Relaxed structures from a DFT study of an interstitial N2 molecule in amorphous In-Zn oxide (In:Zn = 5:1)

They can include metastable forms and reference structures, such as a clean host or a free molecule. Learned potentials proposed many of the starting structures, and made any amorphous part.

A periodic cell (In60N2O102Zn12), relaxed in r2SCAN:
176
Lattice="13.3101 0 0 0 13.3101 0 0 0 13.3101" pbc="T T T"
O 12.525 5.554 0.037
O 4.334 7.212 0.033
O 11.078 9.241 0.117
O 12.105 12.622 0.086
In 2.629 8.724 0.225
In 12.793 10.472 0.347
O 6.67 0.355 0.479
In 5.643 2.268 0.526
In 9.841 2.517 0.519
O 2.913 12.652 0.476
In 7.984 5.17 0.748
Zn 11.184 6.933 0.773
O 8.061 8.8 0.826
O 0.273 1.898 0.892
In 5.835 8.533 0.85
O 9.688 11.944 0.889
O 3.516 2.293 0.955
In 13.288 3.941 1.088
In 3.528 5.544 1.159
O 7.732 3.147 1.301
O 1.211 9.985 1.368
In 2.011 0.944 1.453
O 4.077 9.557 1.568
In 9.617 10.074 1.744
O 9.52 6.129 1.823
In 8.082 13.029 1.829
O 11.236 3.479 1.925
O 6.667 6.263 1.942
In 3.014 11.304 2.043
In 11.408 12.826 2.039
O 9.894 1.045 2.1
O 2.553 7.298 2.137
O 11.874 10.797 2.337
O 7.834 11.145 2.648
O 5.504 1.955 2.69
O 1.006 4.678 2.742
O 12.048 6.765 2.658
O 1.269 12.461 2.697
In 8.118 7.625 2.774
O 4.215 4.869 2.964
O 6.133 8.676 2.99
In 0.812 6.758 3.173
In 7.528 2.745 3.343
In 10.743 5.069 3.254
O 9.78 8.748 3.271
O 2.012 1.855 3.448
In 0.379 10.442 3.433
O 4.544 11.906 3.44
In 3.855 2.945 3.515
In 3.915 8.476 3.52
O 7.598 0.689 3.706
O 12.168 0.443 3.752
In 10.916 2.137 3.763
In 5.995 5.651 3.84
O 2.443 10.042 3.841
In 6.377 10.578 3.984
In 5.465 0.322 4.061
O 9.321 3.54 4.131
O 0.036 8.55 4.334
In 11.341 8.002 4.423
In 0.841 0.152 4.474
In 0.866 3.495 4.463
O 12.133 3.794 4.545
O 6.36 3.806 4.656
O 7.62 6.815 4.676
O 4.726 6.953 4.878
O 1.73 6.442 5.04
O 9.712 11.772 5.005
O 10.717 6.059 5.129
O 4.784 9.672 5.239
O 13.133 11.57 5.233
O 4.619 1.725 5.377
O 2.776 3.699 5.374
In 3.359 11.179 5.405
O 6.401 12.308 5.411
O 10.148 1.161 5.499
O 2.498 13.017 5.623
In 8.332 13.301 5.623
Zn 6.212 8.031 5.765
O 7.267 9.73 5.848
In 11.396 12.694 5.774
O 0.575 1.849 5.893
In 3.479 5.601 6.019
O 10.083 8.481 6.07
Zn 9.297 3.005 6.156
In 2.696 1.679 6.331
Zn 11.838 4.839 6.287
In 8.972 6.596 6.316
In 1.464 8.057 6.3
In 9.201 10.348 6.411
In 5.952 2.896 6.574
O 7.747 1.804 6.655
O 1.939 10.094 6.679
Zn 13.216 10.438 6.938
O 5.138 4.72 7.102
O 8.307 4.699 7.085
O 10.921 3.342 7.239
O 12.902 8.319 7.172
In 6.231 11.05 7.174
O 3.09 7.153 7.331
Zn 12.435 1.947 7.397
O 7.173 7.332 7.417
O 11.278 10.77 7.472
O 4.326 11.832 7.514
O 8.167 12.021 7.471
O 11.965 0.095 7.633
O 13.211 5.075 7.609
O 10.634 6.523 8.09
In 10.932 8.682 8.057
O 3.131 1.434 8.264
N 2.598 4.442 8.275
In 6.51 5.571 8.451
O 9.022 9.514 8.476
In 2.527 10.972 8.503
Zn 7.755 1.38 8.605
O 5.819 1.763 8.603
In 9.751 4.61 8.652
In 12.946 6.764 8.767
O 0.425 10.881 8.943
In 4.575 0.073 8.988
O 0.161 2.165 9.082
Zn 12.915 3.943 9.225
In 7.307 8.431 9.239
O 6.547 10.396 9.241
In 11.957 12.04 9.215
N 2.232 4.299 9.297
In 3.467 7.556 9.325
O 1.35 7.806 9.441
O 3.77 9.606 9.395
O 8.623 2.878 9.597
In 8.534 11.381 9.552
O 8.284 5.679 9.806
O 5.614 7.197 9.765
O 8.523 0.183 9.893
In 1.856 1.37 9.897
O 11.992 8.453 9.943
O 2.752 12.543 9.902
O 11.08 3.782 10.03
O 5.767 4.468 10.125
Zn 5.05 2.691 10.219
O 13.069 5.471 10.523
In 10.183 1.867 10.596
In 0.606 9.306 10.595
O 10.584 10.96 10.552
O 11.517 0.24 10.739
O 5.522 12.6 10.695
O 3.342 2.402 10.942
O 3.152 6.221 10.916
In 4.934 10.535 10.894
O 8.531 8.623 11.014
In 7.593 3.955 11.116
In 10.6 8.858 11.413
Zn 8.583 6.724 11.451
In 5.081 5.952 11.65
In 7.195 0.217 11.724
O 1.268 0.618 11.732
O 8.223 11.572 11.748
O 6.411 2.248 11.76
In 11.296 4.874 11.803
In 1.236 6.104 11.827
O 0.253 10.943 11.78
In 2.124 12.039 11.944
O 3.108 10.218 12.018
O 10.403 6.809 12.147
In 10.222 12.369 12.162
O 7.098 5.851 12.312
O 5.962 9.446 12.291
O 9.268 1.011 12.388
In 12.758 1.063 12.412
O 11.497 2.69 12.407
O 0.985 8.077 12.398
Zn 7.811 9.834 12.441
O 9.243 4.159 12.533
Zn 3.116 3.265 12.594
O 4.789 4.343 13.139
O 1.896 4.698 13.272

A periodic cell (In60N2O102Zn12), relaxed in HSE06:
176
Lattice="13.3101 0 0 0 13.3101 0 0 0 13.3101" pbc="T T T"
O 1.922 4.728 0.026
O 12.549 5.478 0.023
O 4.339 7.247 0.054
O 12.088 12.665 0.076
In 2.615 8.764 0.195
In 12.784 10.552 0.301
O 6.673 0.344 0.474
In 5.649 2.235 0.539
In 9.847 2.501 0.523
O 2.879 12.662 0.47
O 0.333 1.949 0.829
In 7.951 5.129 0.765
Zn 11.152 6.694 0.84
In 5.802 8.62 0.845
O 8.033 8.81 0.817
O 3.55 2.259 0.924
O 9.66 11.988 0.906
In 0.008 3.953 1.168
In 3.555 5.591 1.187
O 7.72 3.119 1.314
O 1.184 10.001 1.308
In 2.02 0.957 1.449
O 4.035 9.57 1.573
In 9.586 10.094 1.695
In 8.06 13.026 1.841
O 11.253 3.456 1.941
O 9.488 6.047 1.859
O 6.672 6.224 1.966
In 2.999 11.324 2.034
In 11.376 12.832 2.029
O 9.88 1.057 2.112
O 2.535 7.295 2.19
O 11.87 10.828 2.297
O 7.805 11.146 2.648
O 5.491 1.943 2.708
O 12.033 6.649 2.676
In 8.086 7.625 2.741
O 1.269 12.488 2.676
O 0.987 4.712 2.832
O 4.219 4.857 2.971
O 6.11 8.681 2.963
O 9.774 8.72 3.176
In 7.527 2.727 3.349
In 10.728 5.01 3.303
In 0.814 6.789 3.296
O 2.025 1.873 3.432
In 0.35 10.433 3.386
O 4.549 11.916 3.417
In 3.861 2.949 3.532
In 3.868 8.476 3.522
O 12.167 0.433 3.732
O 7.584 0.683 3.712
In 10.912 2.102 3.779
In 6 5.641 3.845
O 2.407 10.078 3.802
In 6.343 10.576 3.972
In 5.451 0.316 4.073
O 9.322 3.495 4.145
O 13.228 8.562 4.185
In 11.285 7.973 4.376
In 0.836 0.125 4.463
In 0.865 3.451 4.479
O 12.133 3.744 4.576
O 6.38 3.802 4.652
O 7.612 6.832 4.66
O 4.735 6.944 4.857
O 9.691 11.754 5.024
O 10.698 6.041 5.148
O 1.78 6.599 5.168
O 4.742 9.667 5.185
O 13.135 11.568 5.206
O 4.621 1.732 5.383
O 2.771 3.71 5.382
In 3.32 11.151 5.382
O 6.396 12.308 5.406
O 10.15 1.12 5.506
O 2.517 13.006 5.583
In 8.327 13.292 5.622
Zn 6.194 8.024 5.764
In 11.387 12.645 5.779
O 0.604 1.811 5.881
O 7.215 9.738 5.86
In 3.514 5.604 6.008
O 10.038 8.461 6.04
Zn 9.313 2.98 6.175
In 2.706 1.654 6.324
Zn 11.837 4.823 6.3
In 8.94 6.587 6.292
In 9.161 10.328 6.401
In 5.962 2.893 6.567
O 7.744 1.798 6.661
In 1.572 7.991 6.696
O 1.972 10.073 6.714
Zn 13.222 10.401 6.883
O 5.181 4.709 7.1
O 8.34 4.714 7.097
O 12.873 8.318 7.115
In 6.233 11.078 7.181
O 10.928 3.332 7.262
Zn 12.45 1.917 7.405
O 3.319 7.112 7.411
O 7.171 7.321 7.43
O 11.277 10.764 7.426
O 4.339 11.837 7.535
O 8.161 12.014 7.464
O 11.976 0.07 7.613
O 13.212 5.1 7.617
In 10.931 8.696 8.008
O 10.669 6.543 8.155
O 3.12 1.403 8.253
N 2.629 4.445 8.27
In 6.503 5.582 8.479
O 9.026 9.513 8.458
In 2.535 11 8.509
Zn 7.74 1.402 8.624
O 5.803 1.77 8.612
In 9.757 4.616 8.662
In 12.858 6.752 8.79
O 0.426 10.889 8.913
In 4.579 0.079 8.992
O 0.191 2.186 9.065
Zn 12.921 3.953 9.22
O 1.358 7.874 9.194
In 7.32 8.441 9.231
O 6.554 10.392 9.233
In 11.957 12.035 9.191
N 2.256 4.335 9.285
In 3.514 7.575 9.401
O 3.73 9.626 9.453
In 8.537 11.394 9.538
O 8.644 2.874 9.623
O 8.297 5.657 9.824
O 5.649 7.208 9.808
O 8.488 0.179 9.894
In 1.868 1.386 9.894
O 11.998 8.472 9.925
O 2.771 12.549 9.905
O 11.088 3.8 10.035
O 5.778 4.483 10.149
Zn 5.05 2.706 10.24
O 13.094 5.492 10.537
In 0.613 9.294 10.512
O 10.565 10.994 10.48
In 10.185 1.861 10.618
O 11.508 0.241 10.726
O 5.532 12.612 10.691
O 3.321 2.446 10.938
In 4.94 10.57 10.902
O 3.154 6.25 10.951
O 8.552 8.588 10.992
In 7.6 3.95 11.126
In 10.602 8.869 11.377
Zn 8.617 6.701 11.475
In 7.208 0.213 11.727
O 1.235 0.594 11.68
In 5.094 5.957 11.685
O 0.296 10.913 11.739
O 8.239 11.563 11.736
O 6.417 2.252 11.779
In 11.3 4.852 11.803
In 1.245 6.064 11.876
In 2.125 12.043 11.933
O 3.163 10.271 12.065
O 10.447 6.821 12.204
In 10.223 12.342 12.158
O 7.118 5.832 12.325
O 1.059 8.071 12.275
O 5.964 9.478 12.283
O 9.269 0.996 12.389
In 12.76 1.078 12.395
O 11.468 2.666 12.389
Zn 7.821 9.81 12.403
Zn 3.135 3.288 12.617
O 9.247 4.152 12.555
O 4.786 4.379 13.161
O 10.972 9.568 13.267
